Relaxed structures from a DFT study of an adlayer of CHC on Co/Si-terminated CoSi(100)

They can include metastable forms and reference structures, such as a clean host or a free molecule. Learned potentials proposed many of the starting structures, and made any amorphous part.

A slab (C16Co48H8Si48), relaxed in rev-vdW-DF2 with the first 48 atoms held:
120
Lattice="12.4992 0 0 -3.1248 9.3744 0 0 0 25" pbc="T T F"
Co 0 2.219 6
Co 6.25 2.219 6
Co 3.125 5.344 6
Co 9.374 5.344 6
Co 0 8.469 6
Co 6.25 8.469 6
Si 0.983 0 6.055
Si 7.232 0 6.055
Si 4.107 3.125 6.055
Si 10.357 3.125 6.055
Si 0.983 6.25 6.055
Si 7.232 6.25 6.055
Si 4.687 0.58 6.874
Si 10.937 0.58 6.874
Co 2.468 1.562 6.929
Co 8.718 1.562 6.929
Si 1.562 3.704 6.874
Si 7.812 3.704 6.874
Co -0.657 4.687 6.929
Co 5.593 4.687 6.929
Si -1.562 6.829 6.874
Si 4.687 6.829 6.874
Co 2.468 7.812 6.929
Co 8.718 7.812 6.929
Co 4.687 2.468 8.21
Co 10.937 2.468 8.21
Co 1.562 5.593 8.21
Co 7.812 5.593 8.21
Co -1.562 8.718 8.21
Co 4.687 8.718 8.21
Si 0.58 1.562 8.264
Si 6.829 1.562 8.264
Si 3.704 4.687 8.264
Si 9.954 4.687 8.264
Si 0.58 7.812 8.264
Si 6.829 7.812 8.264
Co 5.344 0 9.139
Co 11.594 0 9.139
Si 3.125 0.983 9.084
Si 9.374 0.983 9.084
Co 2.219 3.125 9.139
Co 8.469 3.125 9.139
Si 0 4.107 9.084
Si 6.25 4.107 9.084
Co -0.906 6.25 9.139
Co 5.344 6.25 9.139
Si 3.125 7.232 9.084
Si 9.374 7.232 9.084
Co 0.005 2.216 10.407
Co 6.276 2.223 10.422
Co 3.142 5.34 10.401
Co 9.369 5.323 10.44
Co 0.026 8.47 10.394
Co 6.259 8.476 10.447
Si 0.992 0.001 10.462
Si 7.242 0.013 10.507
Si 4.113 3.119 10.463
Si 10.358 3.101 10.47
Si 7.243 6.237 10.47
Si 0.986 6.251 10.464
Si 4.697 0.562 11.292
Co 2.47 1.55 11.338
Si 1.558 3.686 11.283
Si 7.816 3.663 11.317
Co -0.635 4.693 11.345
Si -1.577 6.822 11.326
Si 4.688 6.806 11.29
Co 8.759 7.833 11.326
Si 10.936 0.572 11.358
Co 5.545 4.697 11.432
Co 2.477 7.804 11.361
Co 8.692 1.556 11.501
Co 4.674 2.436 12.553
Co 10.992 2.528 12.601
Co 1.558 5.575 12.561
Si 6.944 7.679 12.643
Co -1.474 8.745 12.564
Si 0.598 1.573 12.702
Si 3.616 4.624 12.708
Si 10.003 4.641 12.653
Co 7.725 5.474 12.659
Si 0.574 7.803 12.684
Co 4.651 8.565 12.664
Si 6.769 1.499 12.793
Co 2.162 3.084 13.518
Co 11.705 0.109 13.619
Si 3.187 0.9 13.58
Si 6.123 3.91 13.562
Si 0.075 4.012 13.592
Co -0.82 6.306 13.559
Si 3.014 7.064 13.583
Co 2.119 9.327 13.556
Co 5.165 6.337 13.726
Co 8.303 3.271 13.764
Si 9.749 1.302 13.937
C 9.296 5.866 13.925
C 6.247 8.861 13.913
Si 9.874 7.617 14.079
C 8.294 5.091 14.52
C 5.222 8.116 14.525
C 5.418 4.744 15.03
C 2.337 7.953 15.048
C 2.541 1.792 15.053
C -0.344 5.011 15.065
C 8.889 2.019 15.373
H 7.751 5.38 15.426
H 4.684 8.431 15.426
C 9.27 8.665 15.427
C 2.058 2.896 15.479
C -0.624 6.16 15.544
C 1.857 9.057 15.484
C 11.866 0.434 15.611
C 4.864 5.725 15.608
C 7.99 2.833 15.723
H 4.558 0.215 16.327
H 11.627 1.221 16.314
H 1.689 3.478 16.314
H -0.731 6.778 16.427
H 7.355 3.289 16.469
H 4.415 6.189 16.474

A slab (C16Co48H8Si48), relaxed in rev-vdW-DF2 with the first 48 atoms held:
120
Lattice="12.4992 0 0 -3.1248 9.3744 0 0 0 25" pbc="T T F"
Co 0 2.219 6
Co 6.25 2.219 6
Co 3.125 5.344 6
Co 9.374 5.344 6
Co 0 8.469 6
Co 6.25 8.469 6
Si 0.983 0 6.055
Si 7.232 0 6.055
Si 4.107 3.125 6.055
Si 10.357 3.125 6.055
Si 0.983 6.25 6.055
Si 7.232 6.25 6.055
Si 4.687 0.58 6.874
Si 10.937 0.58 6.874
Co 2.468 1.562 6.929
Co 8.718 1.562 6.929
Si 1.562 3.704 6.874
Si 7.812 3.704 6.874
Co -0.657 4.687 6.929
Co 5.593 4.687 6.929
Si -1.562 6.829 6.874
Si 4.687 6.829 6.874
Co 2.468 7.812 6.929
Co 8.718 7.812 6.929
Co 4.687 2.468 8.21
Co 10.937 2.468 8.21
Co 1.562 5.593 8.21
Co 7.812 5.593 8.21
Co -1.562 8.718 8.21
Co 4.687 8.718 8.21
Si 0.58 1.562 8.264
Si 6.829 1.562 8.264
Si 3.704 4.687 8.264
Si 9.954 4.687 8.264
Si 0.58 7.812 8.264
Si 6.829 7.812 8.264
Co 5.344 0 9.139
Co 11.594 0 9.139
Si 3.125 0.983 9.084
Si 9.374 0.983 9.084
Co 2.219 3.125 9.139
Co 8.469 3.125 9.139
Si 0 4.107 9.084
Si 6.25 4.107 9.084
Co -0.906 6.25 9.139
Co 5.344 6.25 9.139
Si 3.125 7.232 9.084
Si 9.374 7.232 9.084
Co -0.009 2.205 10.434
Co 6.277 2.224 10.421
Co 3.136 5.345 10.401
Co 9.4 5.339 10.408
Co 0.017 8.464 10.404
Co 6.246 8.465 10.447
Si 7.233 0.014 10.503
Si 4.116 3.131 10.474
Si 10.357 3.127 10.495
Si 0.981 6.249 10.451
Si 7.252 6.225 10.452
Si -2.127 9.359 10.463
Si 10.932 0.547 11.325
Si 4.693 0.574 11.294
Co 2.496 1.566 11.337
Si 1.539 3.693 11.314
Si 7.823 3.692 11.302
Si -1.553 6.81 11.304
Si 4.671 6.818 11.279
Co 8.723 1.551 11.446
Co -0.659 4.676 11.355
Co 5.555 4.713 11.416
Co 2.468 7.811 11.351
Co 8.744 7.822 11.38
Co 1.603 5.616 12.544
Si 0.661 1.494 12.636
Co 4.691 2.457 12.574
Co 7.832 5.59 12.563
Si 6.872 7.649 12.621
Co -1.553 8.734 12.596
Co 10.949 2.371 12.67
Si 3.666 4.649 12.716
Si 0.535 7.82 12.684
Co 4.621 8.572 12.68
Si 6.771 1.538 12.772
Si 9.972 4.684 12.781
Si 6.285 4.012 13.526
Co -0.934 6.281 13.547
Si 9.433 7.07 13.534
Co 2.126 9.339 13.536
Si 3.181 0.88 13.579
Co 2.243 3.15 13.559
Co 8.361 3.193 13.557
Si 2.998 7.088 13.591
Co 5.156 6.32 13.716
Co 11.633 0.161 13.765
Si 9.424 1.239 13.825
C 0.024 2.773 13.903
C 6.229 8.793 13.931
Si 0.466 4.538 14.063
C 5.186 8.075 14.545
C 11.6 1.934 14.557
C 5.531 4.763 15.014
C 8.977 7.988 15.036
C 2.738 1.842 15.077
C 2.352 7.987 15.06
C 8.716 2.102 15.303
C -0.257 5.514 15.408
H 4.659 8.401 15.447
H 11.133 2.232 15.505
C 8.203 3.249 15.531
C -0.897 6.612 15.509
C 1.914 9.11 15.484
C 2.478 2.979 15.579
C 4.95 5.712 15.616
C 8.704 9.022 15.707
H -1.288 7.388 16.154
H 4.665 0.313 16.321
H 7.828 3.947 16.27
H 2.378 3.607 16.454
H 4.511 6.163 16.494
H 11.677 0.173 16.638

A slab (C18Co48H9Si48), relaxed in rev-vdW-DF2 with the first 48 atoms held:
123
Lattice="12.4992 0 0 -3.1248 9.3744 0 0 0 25" pbc="T T F"
Co 0 2.219 6
Co 6.25 2.219 6
Co 3.125 5.344 6
Co 9.374 5.344 6
Co 0 8.469 6
Co 6.25 8.469 6
Si 0.983 0 6.055
Si 7.232 0 6.055
Si 4.107 3.125 6.055
Si 10.357 3.125 6.055
Si 0.983 6.25 6.055
Si 7.232 6.25 6.055
Si 4.687 0.58 6.874
Si 10.937 0.58 6.874
Co 2.468 1.562 6.929
Co 8.718 1.562 6.929
Si 1.562 3.704 6.874
Si 7.812 3.704 6.874
Co -0.657 4.687 6.929
Co 5.593 4.687 6.929
Si -1.562 6.829 6.874
Si 4.687 6.829 6.874
Co 2.468 7.812 6.929
Co 8.718 7.812 6.929
Co 4.687 2.468 8.21
Co 10.937 2.468 8.21
Co 1.562 5.593 8.21
Co 7.812 5.593 8.21
Co -1.562 8.718 8.21
Co 4.687 8.718 8.21
Si 0.58 1.562 8.264
Si 6.829 1.562 8.264
Si 3.704 4.687 8.264
Si 9.954 4.687 8.264
Si 0.58 7.812 8.264
Si 6.829 7.812 8.264
Co 5.344 0 9.139
Co 11.594 0 9.139
Si 3.125 0.983 9.084
Si 9.374 0.983 9.084
Co 2.219 3.125 9.139
Co 8.469 3.125 9.139
Si 0 4.107 9.084
Si 6.25 4.107 9.084
Co -0.906 6.25 9.139
Co 5.344 6.25 9.139
Si 3.125 7.232 9.084
Si 9.374 7.232 9.084
Co -0.022 2.204 10.436
Co 6.272 2.213 10.419
Co 3.139 5.344 10.396
Co 9.382 5.329 10.445
Co 0.023 8.46 10.399
Si -2.121 9.368 10.442
Si 7.234 0.002 10.502
Si 4.109 3.128 10.46
Si 10.359 3.122 10.481
Si 7.255 6.226 10.451
Si 0.986 6.255 10.456
Co 6.249 8.467 10.45
Si 4.686 0.561 11.283
Si 10.929 0.557 11.305
Co 2.476 1.572 11.331
Si 1.53 3.697 11.313
Si 7.807 3.679 11.294
Co -0.643 4.705 11.344
Si -1.561 6.826 11.342
Si 4.675 6.824 11.283
Co 5.542 4.712 11.419
Co 2.498 7.807 11.362
Co 8.772 7.837 11.368
Co 8.665 1.568 11.507
Si 0.623 1.538 12.646
Co 4.655 2.434 12.552
Co 7.733 5.455 12.643
Co 1.601 5.608 12.556
Si 6.917 7.591 12.584
Co -1.474 8.803 12.571
Co 10.868 2.38 12.693
Si 3.637 4.65 12.686
Si 10.045 4.629 12.693
Si 0.583 7.832 12.678
Co 4.698 8.583 12.715
Si 6.721 1.508 12.758
Si 6.107 3.918 13.541
Co 2.132 9.336 13.544
Si 3.189 0.906 13.594
Co 2.24 3.163 13.56
Co -0.832 6.403 13.613
Si 3.013 7.09 13.601
Co 11.526 0.101 13.688
Si 9.307 1.157 13.702
Co 5.147 6.305 13.715
Co 8.251 3.296 13.76
Si 9.693 7.63 13.836
C 9.278 5.84 13.944
C -0.077 2.757 13.95
C 6.369 8.707 13.954
Si 0.44 4.514 14.084
C 8.245 5.101 14.531
C 11.517 1.862 14.556
C 5.287 8.038 14.566
C 5.376 4.706 15.025
C 2.735 1.87 15.085
C 2.398 8.01 15.077
C 8.534 1.818 15.23
C 8.913 8.712 15.341
H 7.679 5.424 15.411
C -0.135 5.585 15.428
H 11.046 2.052 15.53
H 4.772 8.386 15.469
C 1.97 9.14 15.496
C 2.44 3.009 15.57
C 4.821 5.687 15.6
C -0.616 6.754 15.58
C 7.936 2.82 15.707
H -0.808 7.585 16.247
H 4.736 0.353 16.332
H 2.306 3.627 16.448
H 7.461 3.349 16.52
H 4.365 6.153 16.462
C 9.12 8.309 16.49
H 9.292 7.943 17.484

A slab (C18Co48H9Si48), relaxed in rev-vdW-DF2 with the first 48 atoms held:
123
Lattice="12.4992 0 0 -3.1248 9.3744 0 0 0 25" pbc="T T F"
Co 0 2.219 6
Co 6.25 2.219 6
Co 3.125 5.344 6
Co 9.374 5.344 6
Co 0 8.469 6
Co 6.25 8.469 6
Si 0.983 0 6.055
Si 7.232 0 6.055
Si 4.107 3.125 6.055
Si 10.357 3.125 6.055
Si 0.983 6.25 6.055
Si 7.232 6.25 6.055
Si 4.687 0.58 6.874
Si 10.937 0.58 6.874
Co 2.468 1.562 6.929
Co 8.718 1.562 6.929
Si 1.562 3.704 6.874
Si 7.812 3.704 6.874
Co -0.657 4.687 6.929
Co 5.593 4.687 6.929
Si -1.562 6.829 6.874
Si 4.687 6.829 6.874
Co 2.468 7.812 6.929
Co 8.718 7.812 6.929
Co 4.687 2.468 8.21
Co 10.937 2.468 8.21
Co 1.562 5.593 8.21
Co 7.812 5.593 8.21
Co -1.562 8.718 8.21
Co 4.687 8.718 8.21
Si 0.58 1.562 8.264
Si 6.829 1.562 8.264
Si 3.704 4.687 8.264
Si 9.954 4.687 8.264
Si 0.58 7.812 8.264
Si 6.829 7.812 8.264
Co 5.344 0 9.139
Co 11.594 0 9.139
Si 3.125 0.983 9.084
Si 9.374 0.983 9.084
Co 2.219 3.125 9.139
Co 8.469 3.125 9.139
Si 0 4.107 9.084
Si 6.25 4.107 9.084
Co -0.906 6.25 9.139
Co 5.344 6.25 9.139
Si 3.125 7.232 9.084
Si 9.374 7.232 9.084
Co -0.014 2.2 10.433
Co 6.265 2.214 10.411
Co 3.145 5.344 10.399
Co 9.377 5.34 10.441
Co 0.021 8.457 10.4
Si -2.125 9.36 10.449
Si 7.231 0 10.5
Si 4.108 3.129 10.464
Si 10.366 3.127 10.467
Si 7.246 6.24 10.476
Si 0.99 6.251 10.457
Co 6.245 8.464 10.45
Si 4.686 0.558 11.284
Si 10.922 0.551 11.299
Co 2.476 1.566 11.334
Si 1.534 3.692 11.315
Si 7.8 3.697 11.27
Co -0.637 4.704 11.332
Si -1.563 6.825 11.34
Si 4.684 6.817 11.29
Co 8.681 1.575 11.45
Co 5.552 4.709 11.428
Co 2.492 7.801 11.364
Co 8.755 7.828 11.395
Si 0.632 1.527 12.649
Co 4.656 2.431 12.553
Co 1.609 5.6 12.557
Co -1.48 8.787 12.581
Co 10.89 2.378 12.665
Si 3.651 4.646 12.7
Si 10.055 4.645 12.673
Co 7.735 5.461 12.671
Si 6.899 7.654 12.652
Si 0.581 7.822 12.684
Co 4.681 8.577 12.702
Si 6.732 1.512 12.75
Co 2.138 9.33 13.542
Si 3.193 0.897 13.594
Co 2.243 3.157 13.563
Co 8.302 3.238 13.61
Si 6.144 3.893 13.552
Co -0.839 6.384 13.608
Si 3.031 7.079 13.601
Co 11.541 0.083 13.66
Si 9.291 1.273 13.688
Co 5.188 6.315 13.728
Si 9.668 7.597 13.84
C -0.08 2.744 13.946
C 9.281 5.807 13.969
C 6.285 8.86 13.995
Si 0.438 4.502 14.082
C 11.503 1.842 14.535
C 8.33 4.951 14.545
C 5.269 8.061 14.568
C 5.427 4.694 15.03
C 2.739 1.862 15.084
C 2.391 7.996 15.068
C 8.333 2.234 15.215
C 8.902 8.712 15.33
C -0.137 5.571 15.427
H 11.024 2.032 15.507
H 7.787 5.154 15.475
H 4.7 8.37 15.453
C 1.954 9.122 15.488
C 2.445 3.001 15.57
C 4.854 5.662 15.605
C -0.626 6.736 15.581
H -0.833 7.565 16.245
H 4.711 0.331 16.324
C 8.248 1.704 16.328
H 2.314 3.62 16.448
H 4.39 6.12 16.467
C 9.091 8.33 16.489
H 8.183 1.238 17.291
H 9.245 7.973 17.488

A slab (C18Co48H9Si48), relaxed in rev-vdW-DF2 with the first 48 atoms held:
123
Lattice="12.4992 0 0 -3.1248 9.3744 0 0 0 25" pbc="T T F"
Co 0 2.219 6
Co 6.25 2.219 6
Co 3.125 5.344 6
Co 9.374 5.344 6
Co 0 8.469 6
Co 6.25 8.469 6
Si 0.983 0 6.055
Si 7.232 0 6.055
Si 4.107 3.125 6.055
Si 10.357 3.125 6.055
Si 0.983 6.25 6.055
Si 7.232 6.25 6.055
Si 4.687 0.58 6.874
Si 10.937 0.58 6.874
Co 2.468 1.562 6.929
Co 8.718 1.562 6.929
Si 1.562 3.704 6.874
Si 7.812 3.704 6.874
Co -0.657 4.687 6.929
Co 5.593 4.687 6.929
Si -1.562 6.829 6.874
Si 4.687 6.829 6.874
Co 2.468 7.812 6.929
Co 8.718 7.812 6.929
Co 4.687 2.468 8.21
Co 10.937 2.468 8.21
Co 1.562 5.593 8.21
Co 7.812 5.593 8.21
Co -1.562 8.718 8.21
Co 4.687 8.718 8.21
Si 0.58 1.562 8.264
Si 6.829 1.562 8.264
Si 3.704 4.687 8.264
Si 9.954 4.687 8.264
Si 0.58 7.812 8.264
Si 6.829 7.812 8.264
Co 5.344 0 9.139
Co 11.594 0 9.139
Si 3.125 0.983 9.084
Si 9.374 0.983 9.084
Co 2.219 3.125 9.139
Co 8.469 3.125 9.139
Si 0 4.107 9.084
Si 6.25 4.107 9.084
Co -0.906 6.25 9.139
Co 5.344 6.25 9.139
Si 3.125 7.232 9.084
Si 9.374 7.232 9.084
Co 6.272 2.22 10.413
Co 3.13 5.346 10.4
Co 9.383 5.333 10.432
Si 7.256 6.228 10.444
Co 0.027 8.463 10.392
Si -2.124 9.364 10.449
Co -0.008 2.18 10.469
Si 4.108 3.135 10.455
Si 10.369 3.119 10.486
Si 0.985 6.25 10.464
Co 6.254 8.47 10.454
Si 4.111 9.371 10.498
Si 4.692 0.564 11.278
Si 10.933 0.562 11.338
Co 2.503 1.565 11.322
Si 7.813 3.687 11.294
Co -0.644 4.716 11.316
Si -1.566 6.826 11.339
Si 4.678 6.827 11.284
Co 8.761 7.835 11.327
Si 1.503 3.673 11.359
Co 5.55 4.715 11.412
Co 2.513 7.806 11.36
Co 8.643 1.567 11.486
Co 4.668 2.449 12.538
Co 7.752 5.47 12.632
Co 1.568 5.593 12.572
Si 6.941 7.585 12.584
Si 0.597 7.839 12.65
Co -1.475 8.763 12.559
Si 0.712 1.483 12.672
Si 6.715 1.519 12.743
Co 10.776 2.458 12.692
Si 3.635 4.668 12.668
Si 10.06 4.666 12.685
Co 4.709 8.589 12.729
Si 6.104 3.93 13.546
Co 2.132 9.345 13.54
Si 3.194 0.921 13.59
Co 2.256 3.201 13.593
Co -0.764 6.416 13.631
Si 2.998 7.086 13.601
Si 9.253 1.135 13.675
Co 5.133 6.306 13.713
Co 11.355 0.127 13.831
Co 8.249 3.319 13.757
C 9.307 5.867 13.939
C -0.429 1.871 14.023
Si 9.83 7.654 14.045
C 6.355 8.656 13.98
Si 0.43 4.454 14.205
C -0.831 3.094 14.538
C 8.26 5.134 14.515
C 5.26 8.026 14.587
C 5.386 4.719 15.035
C 2.656 1.877 15.054
C 2.401 8.03 15.071
C 8.548 1.835 15.213
H 10.932 3.181 15.349
H 7.693 5.455 15.396
C 0.028 5.748 15.42
H 4.748 8.367 15.493
C 9.112 8.495 15.494
C 1.984 9.165 15.488
C 2.207 2.969 15.555
C 4.803 5.68 15.609
C -0.548 6.875 15.575
C 7.969 2.852 15.693
C 11.498 0.065 15.882
H 4.753 0.377 16.327
H -0.758 7.693 16.252
H 7.522 3.382 16.521
H 1.928 3.467 16.477
H 4.32 6.138 16.46
H 11.036 0.691 16.631

A slab (C22Co48H11Si48), relaxed in rev-vdW-DF2 with the first 48 atoms held:
129
Lattice="12.4992 0 0 -3.1248 9.3744 0 0 0 25" pbc="T T F"
Co 0 2.219 6
Co 6.25 2.219 6
Co 3.125 5.344 6
Co 9.374 5.344 6
Co 0 8.469 6
Co 6.25 8.469 6
Si 0.983 0 6.055
Si 7.232 0 6.055
Si 4.107 3.125 6.055
Si 10.357 3.125 6.055
Si 0.983 6.25 6.055
Si 7.232 6.25 6.055
Si 4.687 0.58 6.874
Si 10.937 0.58 6.874
Co 2.468 1.562 6.929
Co 8.718 1.562 6.929
Si 1.562 3.704 6.874
Si 7.812 3.704 6.874
Co -0.657 4.687 6.929
Co 5.593 4.687 6.929
Si -1.562 6.829 6.874
Si 4.687 6.829 6.874
Co 2.468 7.812 6.929
Co 8.718 7.812 6.929
Co 4.687 2.468 8.21
Co 10.937 2.468 8.21
Co 1.562 5.593 8.21
Co 7.812 5.593 8.21
Co -1.562 8.718 8.21
Co 4.687 8.718 8.21
Si 0.58 1.562 8.264
Si 6.829 1.562 8.264
Si 3.704 4.687 8.264
Si 9.954 4.687 8.264
Si 0.58 7.812 8.264
Si 6.829 7.812 8.264
Co 5.344 0 9.139
Co 11.594 0 9.139
Si 3.125 0.983 9.084
Si 9.374 0.983 9.084
Co 2.219 3.125 9.139
Co 8.469 3.125 9.139
Si 0 4.107 9.084
Si 6.25 4.107 9.084
Co -0.906 6.25 9.139
Co 5.344 6.25 9.139
Si 3.125 7.232 9.084
Si 9.374 7.232 9.084
Co 0.004 2.232 10.401
Co 6.262 2.207 10.414
Co 3.123 5.354 10.432
Co -0.005 8.476 10.426
Co 6.262 8.463 10.397
Si 0.977 0.009 10.5
Si 4.113 3.137 10.477
Si 10.361 3.165 10.488
Co 9.392 5.34 10.451
Si 0.971 6.264 10.517
Si 7.248 6.256 10.494
Si 4.117 9.364 10.49
Si 10.923 0.587 11.231
Si 4.689 0.588 11.265
Co 8.728 1.543 11.339
Co 2.47 1.579 11.312
Si 1.557 3.706 11.279
Si 7.816 3.687 11.276
Si 4.709 6.806 11.3
Si -1.583 6.87 11.334
Co 8.746 7.822 11.265
Co -0.622 4.681 11.366
Co 5.594 4.672 11.352
Co 2.461 7.835 11.409
Co 4.744 2.4 12.594
Co 11.01 2.46 12.578
Co 7.851 5.544 12.622
Co 1.66 5.557 12.647
Co 4.817 8.611 12.591
Si 6.877 1.619 12.734
Si 0.618 1.659 12.734
Si 3.752 4.813 12.735
Si 0.55 8.026 12.721
Co -1.555 8.813 12.7
Si 9.999 4.959 12.811
Si 6.987 7.888 12.771
Co 11.607 0.102 13.333
Si 3.058 0.999 13.547
Si 9.492 0.967 13.527
Co 8.432 3.08 13.523
Co -0.791 6.302 13.467
Co 5.329 0.064 13.635
Co 2.181 3.079 13.564
Si 0.082 4.043 13.581
Si 6.343 4.052 13.556
Co 5.48 6.205 13.585
Si 2.896 7.282 13.688
C 7.063 0.123 14.122
C 3.885 3.432 14.079
C 10.107 3.463 14.071
C 1.081 6.766 14.13
C 7.215 6.596 14.153
C -2.782 8.402 14.278
C 0.734 0.309 14.427
C 5.11 3.142 14.598
C 11.323 3.139 14.6
C 5.211 9.291 14.564
C 0.588 5.631 14.695
C 8.302 5.989 14.744
Si 10.026 6.729 14.893
C 3.992 6.608 14.975
C 3.854 0.453 15.101
H 1.143 0.874 15.273
C 8.084 2.916 15.339
H 11.505 2.413 15.399
H 5.335 2.465 15.424
C 1.893 2.997 15.388
H 8.119 5.114 15.388
H 5.524 8.604 15.352
C 4.996 6.068 15.523
H 0.878 5.189 15.66
C 1.74 9.339 15.666
H 5.502 5.697 16.404
H 2.322 8.982 16.5
C 7.924 2.824 16.554
C 1.756 2.939 16.607
C -1.965 6.652 16.648
H 7.759 2.718 17.607
H 1.609 2.867 17.666
C -1.544 6.548 17.787
H -1.19 6.464 18.794

A slab (C22Co48H11Si48), relaxed in rev-vdW-DF2 with the first 48 atoms held:
129
Lattice="12.4992 0 0 -3.1248 9.3744 0 0 0 25" pbc="T T F"
Co 0 2.219 6
Co 6.25 2.219 6
Co 3.125 5.344 6
Co 9.374 5.344 6
Co 0 8.469 6
Co 6.25 8.469 6
Si 0.983 0 6.055
Si 7.232 0 6.055
Si 4.107 3.125 6.055
Si 10.357 3.125 6.055
Si 0.983 6.25 6.055
Si 7.232 6.25 6.055
Si 4.687 0.58 6.874
Si 10.937 0.58 6.874
Co 2.468 1.562 6.929
Co 8.718 1.562 6.929
Si 1.562 3.704 6.874
Si 7.812 3.704 6.874
Co -0.657 4.687 6.929
Co 5.593 4.687 6.929
Si -1.562 6.829 6.874
Si 4.687 6.829 6.874
Co 2.468 7.812 6.929
Co 8.718 7.812 6.929
Co 4.687 2.468 8.21
Co 10.937 2.468 8.21
Co 1.562 5.593 8.21
Co 7.812 5.593 8.21
Co -1.562 8.718 8.21
Co 4.687 8.718 8.21
Si 0.58 1.562 8.264
Si 6.829 1.562 8.264
Si 3.704 4.687 8.264
Si 9.954 4.687 8.264
Si 0.58 7.812 8.264
Si 6.829 7.812 8.264
Co 5.344 0 9.139
Co 11.594 0 9.139
Si 3.125 0.983 9.084
Si 9.374 0.983 9.084
Co 2.219 3.125 9.139
Co 8.469 3.125 9.139
Si 0 4.107 9.084
Si 6.25 4.107 9.084
Co -0.906 6.25 9.139
Co 5.344 6.25 9.139
Si 3.125 7.232 9.084
Si 9.374 7.232 9.084
Co 0 2.223 10.408
Co 6.248 2.194 10.447
Co 3.13 5.345 10.439
Co 9.385 5.357 10.442
Co 0.014 8.457 10.402
Co 6.271 8.466 10.4
Si 0.984 0.019 10.454
Si 7.24 0.011 10.49
Si 4.108 3.128 10.51
Si 10.353 3.148 10.521
Si 0.993 6.22 10.51
Si 7.243 6.235 10.487
Si 4.69 0.522 11.296
Si 10.94 0.57 11.26
Co 2.481 1.564 11.296
Si 7.785 3.684 11.343
Co -0.644 4.707 11.295
Co 5.608 4.681 11.27
Si 4.724 6.821 11.283
Si -1.535 6.858 11.281
Co 8.744 7.804 11.297
Co 8.734 1.551 11.356
Si 1.507 3.651 11.364
Co 2.491 7.78 11.379
Co 4.685 2.322 12.628
Co 11.053 2.42 12.614
Co 7.837 5.527 12.62
Co -1.591 8.733 12.552
Co 4.783 8.674 12.575
Si 0.626 1.52 12.748
Si 3.827 4.872 12.71
Si 10.018 5.066 12.718
Co 1.62 5.466 12.661
Si 6.915 7.839 12.69
Si 0.573 7.88 12.666
Si 6.838 1.703 12.793
Co 8.48 9.315 13.441
Co 2.337 2.923 13.546
Co 8.613 3.037 13.544
Si 3.004 0.795 13.584
Si 9.554 0.914 13.552
Co 5.455 6.346 13.583
Co -0.785 6.428 13.621
Si 3.204 7.215 13.645
Co 2.161 9.247 13.632
C 10.349 3.726 13.916
C 4.079 3.571 13.992
C 7.021 0.241 14.09
Si 9.528 7.511 14.083
Si 0.568 3.956 14.364
C 7.059 5.714 14.418
C 0.768 5.773 14.474
C 8.289 0.011 14.555
C 5.2 3.05 14.606
C 11.435 3.163 14.556
C 8.415 6.09 14.597
Si 6.831 3.921 14.704
C 2.121 6.075 14.66
C 3.862 0.252 15.111
H 9.021 5.387 15.193
C -1.314 7.16 15.221
C 11.335 0.037 15.268
H 5.071 2.24 15.336
H 11.318 2.378 15.314
C 8.385 2.877 15.32
H 2.731 5.383 15.26
H 5.43 8.682 15.348
C 1.943 2.866 15.357
C 5.012 6.551 15.382
C 1.775 9.123 15.626
C -1.798 7.652 16.251
C 7.76 3.206 16.38
C 11.094 0.133 16.474
H 2.356 8.744 16.453
C 1.639 2.891 16.555
C 4.811 6.572 16.596
H -2.206 8.125 17.122
H 7.519 3.171 17.431
H 10.878 0.201 17.522
H 1.366 2.872 17.592
H 4.595 6.591 17.645
